Relaxed surfaces of SrS4H2 (P21)

Miller indices refer to the conventional cell with roughly a = 10.2 Å, b = 6.4 Å, c = 4.0 Å, beta = 100.5°. A slab's termination, or an adsorbate's site, needn't be the most stable one. Unless it was free, the lattice is the bulk crystal's, which may come from another functional.

A (100) slab (8 H, 16 S and 4 Sr atoms), relaxed in r2SCAN+rVV10 with the first 16 atoms held:
28
Lattice="3.9598 0 0 0 6.5786 0 0 0 34.641" pbc="T T F"
S 1.632 3.366 12.204
Sr 2.288 6.533 12.326
S 0.451 2.085 13.419
S 0.266 5.374 14.395
Sr 2.389 3.244 15.488
S 3.045 0.076 15.61
S 0.256 1.264 16.867
S 0.531 4.373 17.774
H 0.621 5.743 17.868
H 3.016 0.911 18.834
H 0.039 4.2 19.053
H 2.434 2.454 20.019
S 2.524 1.084 20.114
S 2.799 4.554 21.02
S 0.011 3.366 22.277
Sr 0.666 6.533 22.399
H 2.831 4.286 7.422
S 1.677 3.598 7.492
H 1.408 4.041 8.745
H 2.601 1.561 8.851
S 3.588 1.136 9.677
H 3.802 2.403 10.124
S 0.486 4.596 10.98
S 2.792 2.091 23.439
S 2.62 5.509 24.609
Sr 0.735 3.243 25.415
S 1.528 0.251 25.884
S 2.651 1.586 26.979

A (100) slab (8 H, 16 S and 4 Sr atoms), relaxed in r2SCAN+rVV10 with the first 16 atoms held:
28
Lattice="3.9598 0 0 0 6.5786 0 0 0 35.7658" pbc="T T F"
S 0.451 2.085 12.358
S 0.266 5.374 13.334
Sr 2.389 3.244 14.427
S 3.045 0.076 14.549
S 0.256 1.264 15.807
S 0.531 4.373 16.713
H 0.621 5.743 16.807
H 3.016 0.911 17.774
H 0.039 4.2 17.992
H 2.434 2.454 18.959
S 2.524 1.084 19.053
S 2.799 4.554 19.959
S 0.011 3.366 21.217
Sr 0.666 6.533 21.339
S 2.789 2.085 22.432
S 2.604 5.374 23.408
H 2.291 1.447 7.969
S 3.462 1.257 8.605
H 3.557 2.565 8.983
S 0.427 4.654 9.897
S 1.544 3.381 11.084
Sr 2.349 6.502 11.335
Sr 0.706 3.213 24.431
S 1.511 0.092 24.682
S 2.628 1.364 25.869
H 3.458 5.854 26.783
S 3.553 4.546 27.161
H 0.764 4.736 27.797

A (20-1) slab (16 H, 32 S and 8 Sr atoms), relaxed in r2SCAN+rVV10:
56
Lattice="6.5786 0 0 0 11.8804 0 0 0 28.1559" pbc="T T F"
S 2.703 0.806 7.649
Sr 3.891 3.313 8.434
S 0.852 3.959 8.63
S 5.222 6.527 8.642
H 4.797 7.809 8.588
H 6.536 6.834 8.796
S 5.088 10.604 8.914
S 2.08 5.569 8.985
H 2.996 9.559 9.002
S 1.649 9.353 9.096
S 3.858 0.328 9.323
Sr 0.751 0.378 9.852
S 6.24 3.354 10.255
H 1.765 8.739 10.309
H 4.988 9.497 10.988
S 2.878 2.82 11.185
Sr 4.15 5.57 11.552
S 0.911 6.009 12.093
S 5.207 8.654 12.056
H 6.56 8.788 12.058
S 5.334 0.682 12.38
S 2.129 7.655 12.382
H 3.259 11.526 12.63
S 4.195 2.37 12.745
S 1.899 11.64 12.656
Sr 0.742 2.812 13.231
S 6.226 5.631 13.72
H 1.72 10.795 13.721
S 2.937 4.866 14.436
H 5.009 11.582 14.435
Sr 4.031 7.684 14.925
S 0.906 8.126 15.411
S 5.188 10.737 15.5
H 6.548 10.851 15.526
S 5.418 2.841 15.774
S 2.045 9.814 15.776
H 3.271 1.708 16.098
S 1.918 1.842 16.1
S 4.2 4.487 16.062
Sr 0.861 4.926 16.604
S 6.167 7.676 16.971
H 1.699 0.999 17.168
H 5.055 1.757 17.847
S 2.951 7.143 17.901
Sr 4.04 10.118 18.303
S 0.569 10.168 18.833
S 4.938 1.143 19.06
H 6.286 0.937 19.154
S 5.37 4.927 19.171
S 1.799 11.773 19.242
H 3.247 3.662 19.36
S 1.932 3.969 19.514
S 4.141 6.537 19.526
H 1.508 2.687 19.568
Sr 0.602 7.183 19.721
S 5.992 9.69 20.507

A (101) slab (12 H, 24 S and 6 Sr atoms), relaxed in r2SCAN+rVV10 with the first 14 atoms held:
42
Lattice="6.5786 0 0 0 11.5164 0 0 0 25.2044" pbc="T T F"
S 4.373 0.42 11.164
H 5.743 0.459 11.288
S 4.554 4.08 11.257
H 4.2 1.778 11.353
Sr 3.244 9.037 11.681
S 0.076 8.826 12.314
S 2.085 6.247 12.447
S 5.374 7.191 12.758
S 3.366 4.612 12.891
Sr 6.533 4.401 13.524
H 0.911 0.143 13.851
H 2.454 1.462 13.916
S 1.264 9.358 13.948
S 1.084 1.501 14.041
H 4.002 4.593 7.649
S 3.395 2.361 7.736
S 4.501 5.88 7.73
Sr 3.301 11.041 8.436
H 4.244 2.401 8.78
S 0.137 10.713 8.83
S 2.161 8.068 8.927
H 1.996 3.1 9.168
S 5.397 9.131 9.186
S 3.384 6.465 9.407
H 0.099 2.693 9.664
S 1.046 3.531 10.119
Sr 6.511 6.426 10.059
S 1.223 11.256 10.5
S 4.513 2.182 14.705
Sr 3.222 7.012 15.146
S 4.335 9.906 15.086
H 3.388 10.745 15.54
S 0.094 6.973 15.798
S 2.108 4.306 16.019
H 5.285 10.338 16.036
S 5.451 5.369 16.278
S 3.426 2.724 16.374
H 0.955 11.037 16.425
Sr 0.011 2.396 16.769
S 1.212 7.557 17.474
S 0.106 11.077 17.468
H 0.712 8.845 17.555

A (100) slab (12 H, 24 S and 6 Sr atoms), relaxed in r2SCAN+rVV10 with the first 16 atoms held:
42
Lattice="3.9598 0 0 0 6.5786 0 0 0 45.8395" pbc="T T F"
H 3.016 0.911 17.774
H 0.039 4.2 17.992
H 2.434 2.454 18.959
S 2.524 1.084 19.053
S 2.799 4.554 19.959
S 0.011 3.366 21.217
Sr 0.666 6.533 21.339
S 2.789 2.085 22.432
S 2.604 5.374 23.408
Sr 0.768 3.244 24.501
S 1.423 0.076 24.623
S 2.595 1.264 25.88
S 2.87 4.373 26.787
H 2.96 5.743 26.881
H 1.395 0.911 27.847
H 2.377 4.2 28.066
H 2.083 1.493 7.949
S 3.264 1.277 8.558
H 3.383 2.574 8.944
S 0.358 4.776 9.844
S 1.481 3.484 10.993
Sr 2.291 6.529 11.353
S 0.375 2.17 12.231
S 0.213 5.403 13.382
Sr 2.311 3.235 14.361
S 3.013 0.098 14.579
S 0.201 1.325 15.776
S 0.516 4.393 16.725
H 0.645 5.737 16.858
H 0.789 2.448 28.981
S 0.918 1.104 29.115
S 1.233 4.615 30.064
S 2.381 3.387 31.26
Sr 3.083 6.524 31.479
S 1.221 2.113 32.458
S 1.059 5.459 33.608
Sr 3.102 3.24 34.487
S 3.913 0.195 34.846
S 1.076 1.487 35.995
H 2.011 5.864 36.895
S 2.129 4.566 37.281
H 3.311 4.782 37.89
